Relaxed structures from a DFT study of an O vacancy near the interface of amorphous HfO2 on amorphous InGaZn4O7

They can include metastable forms and reference structures, such as a clean host or a free molecule. Learned potentials proposed many of the starting structures, and made any amorphous part.

A periodic cell (Ga11Hf40In11O156Zn44, charge +2), relaxed in HSE06:
262
Lattice="11 0 0 0 11 0 0 0 26.5684" pbc="T T T"
O 4.431 8.603 0.038
O 2.978 6.452 0.586
O 10.977 7.126 0.565
In 1.46 2.568 0.83
O 6.777 8.966 0.897
O 9.704 9.498 0.924
Zn 0.102 10.835 1.012
Zn 7.312 7.089 1.077
O 1.88 10.013 1.196
O 6.131 5.539 1.308
Zn 2.848 8.385 1.27
Zn 5.846 1.789 1.454
O 1.308 4.515 1.466
O 5.151 10.965 1.496
In 7.964 10.507 1.583
O 10.816 1.598 2.015
Zn 4.36 5.97 1.95
Zn 3.288 0.072 2.087
Zn 10.141 7.913 2.193
O 7.745 1.419 2.307
Zn 5.517 9.16 2.441
O 2.564 1.859 2.463
O 5.277 3.24 2.584
O 8.823 4.079 2.643
Zn 6.842 4.311 2.663
Ga 9.243 2.325 2.778
O 8.392 7.221 2.76
O 4.181 7.838 2.76
Zn 1.414 5.166 3.241
O 3.382 5.469 3.648
O 6.99 9.937 3.589
Zn 0.92 1.812 3.693
O 0.045 6.477 3.7
In 3.652 3.191 3.767
In 8.962 5.651 4.048
O 10.194 9.142 3.954
O 3.873 10.574 3.975
Zn 5.681 0.143 4.434
Ga 3.596 7.186 4.442
Zn 8.152 8.628 4.399
O 9.868 1.829 4.531
O 1.651 3.49 4.482
O 7.004 4.797 4.585
O 2.109 8.36 4.595
Ga 0.334 7.923 4.814
Zn 10.045 10.889 4.828
O 1.17 0.324 5.112
O 4.934 2.039 5.062
Ga 2.634 10.062 5.169
Zn 6.295 3.305 5.501
O 8.082 7.121 5.615
O 4.907 7.448 5.681
O 9.9 4.881 5.795
Zn 6.319 6.135 5.869
Zn 0.91 4.629 5.965
Zn 9.445 2.997 6.119
O 8.876 10.292 6.254
O 5.929 10.795 6.44
O 2.134 5.99 6.51
Ga 1.067 1.44 6.618
O 10.916 7.895 6.593
Zn 4.559 1.24 6.781
O 7.675 2.331 6.781
O 5.322 4.594 6.893
Zn 5.135 8.956 6.903
O 3.198 9.665 6.887
Ga 7.626 0.403 6.98
O 0.305 3.036 7.081
In 9.316 6.461 7.161
O 2.717 1.246 7.389
Zn 3.601 5.247 7.465
Zn 10.246 9.503 7.562
O 10.928 0.434 7.697
Zn 1.546 7.335 7.893
O 7.698 5.396 8.133
In 6.52 3.625 8.405
Ga 2.449 10.527 8.423
O 5.145 2.038 8.501
O 10.853 5.85 8.588
O 6.038 8.318 8.591
O 7.625 0.12 8.806
O 9.191 8.081 8.84
O 1.115 9.203 8.835
Zn 0.597 4.08 8.863
O 2.574 4.169 8.969
O 3.256 7.019 9.064
Zn 3.224 2.343 9.18
Ga 0.087 1.209 9.342
Zn 5.707 0.476 9.473
O 4.029 10.434 9.469
In 6.674 6.428 9.578
Zn 4.377 8.49 9.73
O 1.856 0.857 9.791
In 7.607 9.263 9.9
O 5.318 4.87 10.001
Ga 10.036 6.754 9.967
O 10.648 2.857 10.092
O 7.282 2.99 10.389
O 10.088 0.21 10.521
In 3.266 5.512 10.49
Zn 8.128 1.208 10.555
In 0.136 9.357 10.74
O 8.639 5.944 10.868
O 3.882 2.187 11.112
O 0.407 7.251 11.081
O 6.565 7.79 11.112
O 6.666 10.927 11.135
Zn 5.5 3.351 11.359
Zn 8.453 4.124 11.425
O 9.092 8.902 11.432
In 3.389 0.078 11.485
O 4.223 9.055 11.693
Zn 10.623 1.866 11.84
O 1.975 4.744 12.037
O 1.651 9.982 12.027
Zn 2.452 2.866 12.233
O 3.966 6.52 12.251
Zn 2.562 8.212 12.275
Zn 8.37 7.301 12.425
O 8.864 1.472 12.473
Ga 5.301 7.795 12.601
Zn 8.892 10.438 12.59
Zn 0.56 5.977 12.695
Zn 6.256 0.147 13.041
O 1.059 1.727 13.019
O 5.198 4.001 13.181
O 4.334 0.515 13.371
O 8.361 4.146 13.367
Zn 3.508 5.096 13.598
O 6.726 7.041 13.554
O 9.83 6.583 13.687
O 1.601 7.386 13.662
Zn 1.056 10.836 13.837
Zn 6.617 5.041 13.89
O 10.297 9.932 13.898
O 6.638 1.856 14.029
O 7.477 9.942 13.961
Ga 8.378 2.396 14.088
O 2.993 3.047 14.197
Zn 10.836 8.133 14.368
O 4.668 8.325 14.531
O 10.905 4.135 14.643
Hf 4.852 2.324 14.731
Zn 4.172 10.268 14.921
Hf 1.178 2.681 15.001
O 2.266 9.766 14.99
O 9.476 1.451 15.247
Hf 9.372 5.235 15.251
O 3.134 5.743 15.422
Hf 2.635 7.702 15.424
Hf 8.871 10.289 15.45
O 7.323 5.785 15.612
Hf 6.558 7.729 15.592
O 1.061 0.877 15.707
O 8.28 3.621 16.023
O 8.485 8.307 15.991
O 4.791 0.779 16.106
O 5.105 3.802 16.052
O 0.746 7.689 16.112
O 7.64 0.412 16.584
O 10.434 9.822 16.631
O 1.953 3.318 16.763
O 5.904 9.146 16.941
O 9.812 5.961 17.045
O 5.425 6.615 16.962
Hf 1.439 10.297 16.969
O 3.021 8.801 17.148
Hf 8.86 2.04 17.223
Hf 3.428 4.69 17.171
Hf 6.685 4.653 17.357
Hf 10.296 7.9 17.538
Hf 5.926 0.108 17.693
O 10.301 3.457 18.037
O 2.078 0.714 18.169
Hf 4.553 7.965 18.197
O 10.271 0.936 18.268
O 7.344 2.883 18.267
O 3.05 6.305 18.339
Hf 0.988 2.305 18.509
O 4.965 4.314 18.489
O 7.733 5.789 18.679
O 0.614 9.213 18.662
O 8.877 8.654 18.884
O 7.548 0.322 19.03
O 4.803 9.917 18.976
O 0.22 6.639 19.13
O 5.185 1.533 19.218
O 2.374 3.86 19.152
Hf 9.611 5.089 19.154
Hf 9.376 10.613 19.61
O 5.702 7.445 19.825
Hf 4.251 3.277 20.084
Hf 1.844 5.687 20.091
Hf 7.263 2.028 20.335
Hf 7.738 7.712 20.282
O 8.701 3.64 20.366
O 0.682 2.04 20.495
Hf 1.213 8.915 20.505
Hf 4.45 0.034 20.578
O 10.979 4.675 20.741
O 2.764 7.568 20.669
O 2.493 10.408 20.694
O 9.036 1.159 20.834
O 9.014 6.392 20.903
O 10.914 10.397 21.048
O 5.951 3.468 21.09
O 3.424 1.738 21.188
O 3.555 4.951 21.202
O 8.405 9.525 21.258
O 6.234 0.556 21.447
Hf 10.061 2.77 21.573
Hf 4.759 7.406 21.68
Hf 1.648 0.857 21.901
O 4.808 9.465 21.862
O 0.016 7.955 22.026
O 6.787 7.984 22.143
O 1.431 5.899 22.311
Hf 10.23 5.91 22.466
O 7.876 2.562 22.647
O 5.774 5.906 22.631
Hf 6.688 10.036 22.696
O 1.716 3.111 22.874
Hf 10.008 9.881 22.899
O 10.863 1.171 22.952
Hf 6.561 4.088 22.976
O 1.515 9.708 23.04
Hf 2.909 4.573 23.12
O 10.333 3.966 23.211
O 8.306 5.499 23.425
O 3.626 7.378 23.358
Hf 1.585 7.669 23.464
O 8.361 10.901 23.535
O 4.63 3.482 23.611
O 2.416 0.935 23.826
O 8.921 8.274 23.773
Hf 7.17 7.097 24.09
O 5.773 0.61 24.224
Hf 0.523 2.464 24.516
O 10.991 6.731 24.486
O 6.154 8.919 24.467
Hf 7.776 1.499 24.638
O 2.466 5.693 24.776
O 10.773 9.743 24.844
Hf 4.093 1.879 24.859
Zn 9.152 4.148 24.897
O 7.2 3.574 24.954
O 9.553 2.116 25.116
Hf 1.863 10.416 25.096
O 5.659 6.116 25.226
O 2.147 8.381 25.287
Hf 3.958 7.128 25.418
O 2.413 2.951 25.539
O 0.008 4.116 25.747
Hf 9.882 8.115 25.666
O 3.716 0.038 25.764
O 8.22 7.021 25.907
Hf 5.603 10.187 26.028
O 0.833 0.947 26.055
Zn 5.927 4.396 26.247
O 7.329 0.368 26.293
O 5.129 2.604 26.378
Hf 1.113 5.67 26.371

A periodic cell (Ga11Hf40In11O156Zn44, charge +2), relaxed in HSE06:
262
Lattice="11 0 0 0 11 0 0 0 26.5684" pbc="T T T"
O 4.426 8.612 0.051
O 2.973 6.465 0.589
O 10.972 7.128 0.554
In 1.459 2.554 0.83
O 6.778 8.977 0.901
O 9.704 9.502 0.911
Zn 0.119 10.823 1.018
Zn 7.309 7.097 1.063
O 6.134 5.549 1.302
Zn 2.845 8.386 1.285
O 1.869 10.001 1.293
Zn 5.846 1.788 1.444
O 1.316 4.507 1.456
O 5.142 10.967 1.506
In 7.968 10.516 1.569
Zn 4.364 5.979 1.941
O 10.818 1.592 2.016
Zn 3.291 0.063 2.124
Zn 10.139 7.911 2.181
O 7.743 1.413 2.311
Zn 5.521 9.164 2.44
O 2.564 1.851 2.463
O 5.277 3.257 2.551
O 8.828 4.073 2.631
Zn 6.847 4.316 2.651
O 8.389 7.216 2.746
Ga 9.245 2.319 2.773
O 4.195 7.837 2.772
Zn 1.409 5.162 3.229
O 3.381 5.465 3.633
O 6.98 9.935 3.616
Zn 0.921 1.794 3.699
In 3.651 3.207 3.726
O 0.039 6.468 3.681
O 10.178 9.122 3.95
In 8.962 5.643 4.038
O 3.869 10.573 4.02
Ga 3.605 7.17 4.445
Zn 8.135 8.591 4.371
Zn 5.681 0.122 4.466
O 9.853 1.805 4.527
O 1.653 3.484 4.456
O 7.012 4.78 4.58
O 2.108 8.334 4.588
Ga 0.33 7.906 4.803
Zn 10.014 10.864 4.813
O 4.956 2.025 4.995
O 1.135 0.286 5.117
Ga 2.611 10.034 5.179
Zn 6.307 3.288 5.487
O 8.088 7.103 5.6
O 4.919 7.412 5.688
O 9.896 4.867 5.78
Zn 0.905 4.601 5.944
Zn 6.339 6.096 5.907
Zn 9.433 2.99 6.106
O 8.869 10.277 6.275
O 2.127 5.957 6.498
Ga 0.997 1.387 6.631
O 10.922 7.872 6.58
O 5.894 10.815 6.557
Zn 4.441 1.326 6.678
O 7.673 2.305 6.787
O 5.293 4.537 6.858
Zn 5.116 8.905 6.907
O 3.189 9.616 6.889
Ga 7.65 0.399 6.996
O 0.281 3.008 7.037
In 9.313 6.437 7.156
O 2.657 1.193 7.376
Zn 3.584 5.197 7.455
Zn 10.252 9.454 7.565
O 10.883 0.388 7.736
Zn 1.521 7.279 7.898
O 7.63 5.391 8.052
O 5.053 2.041 8.415
In 6.476 3.592 8.401
Ga 2.443 10.476 8.415
O 10.839 5.835 8.581
O 6.042 8.31 8.611
Zn 0.573 4.05 8.825
O 9.177 8.028 8.795
O 1.106 9.168 8.841
O 7.554 0.089 8.867
Zn 5.638 0.295 8.94
O 2.557 4.149 8.957
O 3.246 7.005 9.048
Zn 3.19 2.321 9.193
Ga 0.096 1.114 9.395
O 4.053 10.392 9.447
In 6.681 6.368 9.577
Zn 4.379 8.438 9.732
O 1.887 0.773 9.799
In 7.665 9.185 9.909
O 10.748 2.791 10.045
O 5.269 4.868 9.978
Ga 10.037 6.737 9.998
O 7.181 2.942 10.333
In 3.225 5.508 10.478
O 10.116 0.157 10.644
Zn 8.093 1.207 10.661
O 8.673 5.773 10.832
In 0.202 9.3 10.782
O 0.52 7.163 11.02
O 3.876 2.177 11.107
O 6.629 7.708 11.122
Zn 5.494 3.358 11.345
O 9.224 8.575 11.355
In 3.432 0.081 11.471
Zn 8.505 3.959 11.502
O 7.219 10.677 11.492
O 4.315 9.08 11.668
Zn 10.696 1.853 11.846
O 1.714 9.957 12.047
O 2.011 4.734 12.081
O 3.965 6.552 12.227
O 8.911 2.162 12.29
Zn 2.491 2.854 12.265
Zn 2.646 8.213 12.297
Zn 8.362 7.011 12.411
Ga 5.332 7.794 12.597
Zn 8.678 9.924 12.612
Zn 0.599 6.01 12.687
O 1.106 1.698 13.041
Zn 6.304 0.099 13.183
O 5.18 4.005 13.171
O 4.398 0.517 13.354
O 8.27 4.365 13.509
Zn 3.504 5.112 13.582
O 6.716 7.035 13.574
O 9.883 6.603 13.695
O 1.609 7.433 13.666
O 10.213 9.959 13.826
Zn 1.032 10.836 13.823
O 6.701 1.86 14.014
Zn 6.515 5.077 14.023
Ga 8.402 2.559 14.087
O 3.018 3.026 14.226
O 7.36 9.748 14.194
Zn 10.842 8.173 14.384
O 4.636 8.356 14.519
Hf 4.895 2.355 14.721
O 10.857 4.109 14.669
Zn 4.156 10.296 14.922
Hf 1.185 2.699 15.009
O 2.241 9.81 14.995
O 9.437 1.486 15.195
Hf 9.371 5.289 15.266
O 3.125 5.76 15.398
Hf 2.65 7.728 15.426
Hf 8.898 10.365 15.473
Hf 6.627 7.842 15.575
O 1.021 0.916 15.73
O 7.354 5.889 15.691
O 5.156 3.858 16.018
O 4.809 0.811 16.092
O 8.273 3.679 16.061
O 0.749 7.708 16.113
O 8.574 8.327 16.052
O 7.655 0.458 16.611
O 10.46 9.867 16.592
O 1.956 3.361 16.763
O 5.404 6.673 16.935
O 5.928 9.193 16.955
Hf 1.453 10.339 16.979
O 9.824 5.983 17.097
O 3.03 8.846 17.139
Hf 8.855 2.101 17.233
Hf 3.435 4.733 17.158
Hf 6.696 4.725 17.379
Hf 10.284 7.941 17.523
Hf 5.93 0.15 17.705
O 10.299 3.49 18.06
O 2.098 0.761 18.168
Hf 4.562 7.998 18.184
O 10.263 0.966 18.259
O 7.352 2.931 18.292
O 3.04 6.337 18.32
Hf 0.992 2.342 18.503
O 4.962 4.344 18.475
O 0.597 9.27 18.645
O 7.727 5.853 18.724
O 8.881 8.692 18.894
O 4.804 9.953 18.97
O 7.539 0.354 19.052
O 5.18 1.565 19.217
O 2.376 3.889 19.151
Hf 9.617 5.137 19.173
O 0.235 6.709 19.172
Hf 9.373 10.649 19.611
O 5.692 7.474 19.821
Hf 4.246 3.299 20.075
Hf 1.845 5.714 20.092
Hf 7.733 7.731 20.274
Hf 7.262 2.059 20.357
O 8.701 3.681 20.389
O 0.687 2.059 20.487
Hf 1.193 8.915 20.481
Hf 4.438 0.054 20.574
O 10.989 4.697 20.738
O 2.761 7.59 20.668
O 2.482 10.414 20.669
O 9.043 1.193 20.841
O 9.022 6.428 20.916
O 10.914 10.413 21.044
O 5.941 3.499 21.09
O 3.412 1.758 21.177
O 3.557 4.979 21.199
O 8.402 9.554 21.266
O 6.221 0.578 21.448
Hf 10.079 2.8 21.563
Hf 4.751 7.428 21.674
Hf 1.641 0.857 21.884
O 4.792 9.487 21.861
O 0.011 7.984 22.032
O 6.778 8.009 22.136
O 1.427 5.924 22.311
Hf 10.225 5.935 22.48
O 7.844 2.568 22.648
O 5.772 5.931 22.629
Hf 6.67 10.058 22.697
O 10.863 1.186 22.945
O 1.706 3.145 22.877
Hf 9.985 9.896 22.882
Hf 6.551 4.109 22.98
O 1.541 9.73 23.026
Hf 2.907 4.599 23.115
O 10.323 3.983 23.208
O 8.297 5.512 23.428
O 3.62 7.386 23.356
Hf 1.582 7.694 23.458
O 8.347 10.912 23.543
O 4.622 3.5 23.615
O 2.419 0.96 23.805
O 8.913 8.28 23.763
Hf 7.158 7.113 24.08
O 5.759 0.619 24.223
Hf 0.518 2.479 24.51
O 10.989 6.743 24.477
O 6.138 8.931 24.469
Hf 7.764 1.517 24.636
O 2.465 5.704 24.781
O 10.775 9.743 24.817
Hf 4.085 1.892 24.854
Zn 9.144 4.162 24.897
O 7.196 3.59 24.957
O 9.546 2.125 25.107
Hf 1.857 10.433 25.053
O 5.65 6.128 25.224
O 2.149 8.405 25.282
Hf 3.951 7.144 25.419
O 2.402 2.954 25.544
O 10.997 4.127 25.741
Hf 9.879 8.122 25.654
O 3.699 0.046 25.761
O 8.214 7.035 25.898
O 0.83 0.939 26.048
Hf 5.588 10.199 26.029
Zn 5.918 4.406 26.245
O 7.309 0.387 26.295
O 5.126 2.61 26.371
Hf 1.112 5.669 26.37

A periodic cell (Ga11Hf40In11O156Zn44, charge +1, net moment 1 μB), relaxed in HSE06:
262
Lattice="11 0 0 0 11 0 0 0 26.5684" pbc="T T T"
O 4.4 8.613 0.065
O 10.965 7.117 0.534
O 2.959 6.469 0.604
In 1.49 2.516 0.846
O 6.778 8.967 0.878
O 9.719 9.495 0.88
Zn 0.157 10.795 1.031
Zn 7.324 7.092 1.067
O 6.152 5.536 1.311
Zn 2.843 8.383 1.318
Zn 5.877 1.781 1.413
O 1.314 4.481 1.455
O 1.85 9.965 1.49
In 7.985 10.506 1.542
O 5.149 10.968 1.497
Zn 4.388 6.002 1.932
O 10.867 1.58 2.014
Zn 3.312 0.055 2.166
Zn 10.187 7.921 2.167
O 7.793 1.411 2.293
Zn 5.541 9.171 2.445
O 2.609 1.856 2.485
O 5.356 3.207 2.593
O 8.873 4.075 2.635
Zn 6.888 4.319 2.666
O 8.437 7.216 2.738
Ga 9.293 2.318 2.756
O 4.223 7.837 2.78
Zn 1.466 5.166 3.215
O 3.436 5.463 3.63
O 7.049 9.935 3.561
Zn 0.969 1.813 3.728
O 0.108 6.498 3.664
In 3.714 3.201 3.755
O 10.246 9.146 3.934
In 9.028 5.649 4.037
O 3.973 10.565 4.016
Zn 8.2 8.602 4.338
Zn 5.777 0.197 4.401
O 1.71 3.512 4.441
O 9.936 1.824 4.503
Ga 3.666 7.16 4.461
O 7.072 4.811 4.588
O 2.187 8.35 4.665
Ga 0.395 7.935 4.79
Zn 10.116 10.89 4.798
O 4.982 2.059 5.07
O 1.261 0.311 5.165
Ga 2.733 10.054 5.207
Zn 6.353 3.323 5.506
O 8.189 7.131 5.601
O 5.011 7.424 5.661
O 9.992 4.884 5.774
Zn 1.003 4.609 5.94
Zn 6.434 6.125 5.941
Zn 9.538 2.998 6.096
O 8.984 10.362 6.268
O 6.052 10.84 6.385
O 2.224 5.983 6.47
O 10.985 7.894 6.578
Ga 1.156 1.366 6.714
Zn 4.646 1.238 6.787
O 7.76 2.376 6.767
Zn 5.354 8.987 6.769
O 5.391 4.569 6.907
O 3.39 9.67 6.903
Ga 7.716 0.458 6.989
O 0.395 2.994 7.012
In 9.41 6.452 7.156
O 2.823 1.205 7.48
Zn 3.693 5.278 7.503
Zn 10.294 9.51 7.533
O 0.096 0.344 7.825
Zn 1.731 7.401 7.759
O 7.732 5.446 8.085
In 6.6 3.632 8.419
O 6.34 8.313 8.37
O 5.251 2.002 8.508
Ga 2.642 10.457 8.484
O 10.794 5.746 8.63
O 7.701 0.19 8.802
Zn 0.654 4.02 8.794
O 1.367 9.088 8.797
O 2.626 4.148 8.946
O 3.436 6.912 8.936
O 9.416 8.168 8.932
Zn 3.327 2.35 9.207
Ga 0.244 1.065 9.519
Zn 4.628 8.346 9.479
Zn 5.753 0.485 9.577
In 6.731 6.436 9.595
O 4.175 10.24 9.621
O 2.026 0.72 9.89
In 7.688 9.305 9.877
O 10.781 2.755 9.984
O 5.357 4.895 10.033
Ga 10.053 6.663 10.024
O 7.368 3.11 10.401
Zn 8.191 1.329 10.506
In 3.316 5.486 10.482
O 10.136 10.977 10.473
In 0.188 9.196 10.554
O 8.499 6.102 10.879
O 6.09 7.974 10.866
O 4.024 2.159 11.067
O 0.434 7.182 11.129
O 6.859 10.969 11.127
Zn 5.586 3.359 11.378
Zn 8.586 4.248 11.508
O 8.971 8.889 11.521
In 3.391 0.043 11.556
Zn 10.65 2.652 11.932
O 1.688 9.789 11.969
O 2.138 4.682 12.071
O 3.779 6.859 12.117
Zn 2.179 7.946 12.214
Zn 9.334 10.625 12.33
O 9.012 1.567 12.361
Zn 2.665 2.739 12.371
Zn 8.361 7.39 12.566
Ga 5.208 7.966 12.6
O 4.725 9.743 12.586
O 1.004 1.818 12.981
Zn 0.496 5.6 12.999
Zn 6.36 10.829 13.001
O 5.116 4.062 13.158
O 8.207 4.133 13.448
O 6.612 7.07 13.418
O 3.723 0.939 13.477
Zn 3.439 5.143 13.624
O 6.516 1.681 13.804
O 9.693 6.614 13.778
O 1.451 7.181 13.789
Zn 1.062 10.902 13.769
Ga 8.244 2.324 13.924
Zn 6.509 5.115 13.9
O 10.248 9.974 13.904
O 2.921 3.227 14.346
O 7.221 9.638 14.292
Zn 10.784 8.133 14.38
O 10.914 4.263 14.505
Zn 4.087 10.284 14.635
Hf 4.776 2.278 14.683
O 4.558 8.22 14.709
O 2.202 9.747 14.918
Hf 1.117 2.714 14.986
O 9.338 1.542 15.188
Hf 9.274 5.242 15.292
Hf 2.623 7.733 15.447
Hf 8.797 10.321 15.421
O 3.099 5.771 15.456
Hf 6.554 7.865 15.533
O 0.988 0.883 15.633
O 7.282 5.894 15.562
O 4.779 0.725 16.022
O 5.069 3.793 16.044
O 8.18 3.729 16.137
O 8.534 8.319 16.068
O 0.69 7.931 16.172
O 7.569 0.469 16.55
O 10.29 9.97 16.688
O 1.825 3.339 16.784
Hf 1.343 10.28 16.899
O 9.815 5.997 17.035
O 5.427 6.615 16.992
O 5.923 9.136 17.009
Hf 3.375 4.662 17.145
Hf 8.75 2.086 17.225
O 2.961 8.812 17.181
Hf 6.608 4.735 17.343
Hf 10.174 7.972 17.507
Hf 5.865 0.107 17.659
O 10.245 3.51 18.019
O 1.961 0.715 18.102
Hf 4.525 7.966 18.177
O 10.172 1.032 18.297
O 7.265 2.912 18.303
O 2.994 6.281 18.322
Hf 0.91 2.316 18.499
O 4.906 4.322 18.488
O 7.712 5.841 18.689
O 0.465 9.294 18.665
O 8.795 8.683 18.907
O 7.505 0.338 19.002
O 4.757 9.921 18.969
O 5.117 1.532 19.2
O 2.327 3.845 19.163
Hf 9.579 5.115 19.153
O 0.186 6.689 19.167
Hf 9.342 10.63 19.576
O 5.644 7.439 19.827
Hf 4.201 3.28 20.071
Hf 1.814 5.702 20.056
Hf 7.214 2.03 20.311
Hf 7.68 7.703 20.272
O 8.656 3.648 20.368
O 0.628 2.046 20.501
Hf 1.143 8.902 20.459
Hf 4.393 0.031 20.557
O 2.719 7.581 20.645
O 2.429 10.407 20.616
O 10.935 4.679 20.74
O 8.978 1.15 20.846
O 8.971 6.404 20.915
O 10.871 10.405 21.045
O 5.903 3.458 21.095
O 3.362 1.735 21.167
O 3.53 4.983 21.185
O 8.355 9.535 21.27
O 6.18 0.553 21.431
Hf 10.005 2.766 21.568
Hf 4.702 7.407 21.667
Hf 1.599 0.834 21.856
O 4.74 9.467 21.862
O 10.962 7.983 22.028
O 6.727 7.992 22.137
O 1.389 5.924 22.303
Hf 10.203 5.904 22.449
O 5.733 5.91 22.635
O 7.84 2.561 22.661
Hf 6.625 10.041 22.685
O 1.691 3.175 22.912
Hf 9.916 9.888 22.852
O 10.84 1.168 22.959
Hf 6.523 4.091 22.967
O 1.568 9.718 22.977
Hf 2.894 4.626 23.109
O 10.287 3.96 23.205
O 3.569 7.334 23.346
O 8.262 5.5 23.42
Hf 1.533 7.693 23.445
O 8.296 10.901 23.544
O 4.595 3.496 23.618
O 2.417 0.967 23.766
O 8.852 8.284 23.77
Hf 7.121 7.097 24.078
O 5.723 0.621 24.23
Hf 0.493 2.481 24.512
O 10.956 6.732 24.461
O 6.083 8.918 24.466
Hf 7.743 1.516 24.63
Hf 4.061 1.887 24.849
O 2.442 5.688 24.804
O 10.772 9.7 24.755
Zn 9.112 4.163 24.888
O 7.163 3.583 24.955
Hf 1.838 10.435 24.974
O 9.521 2.115 25.118
O 5.613 6.132 25.239
O 2.137 8.419 25.262
Hf 3.914 7.152 25.421
O 2.37 2.928 25.562
Hf 9.858 8.105 25.631
O 10.961 4.127 25.735
O 3.658 0.033 25.757
O 8.201 7.002 25.889
O 0.825 0.894 26.035
Hf 5.558 10.193 26.028
Zn 5.895 4.407 26.244
O 7.277 0.395 26.297
O 5.087 2.618 26.379
Hf 1.093 5.641 26.378
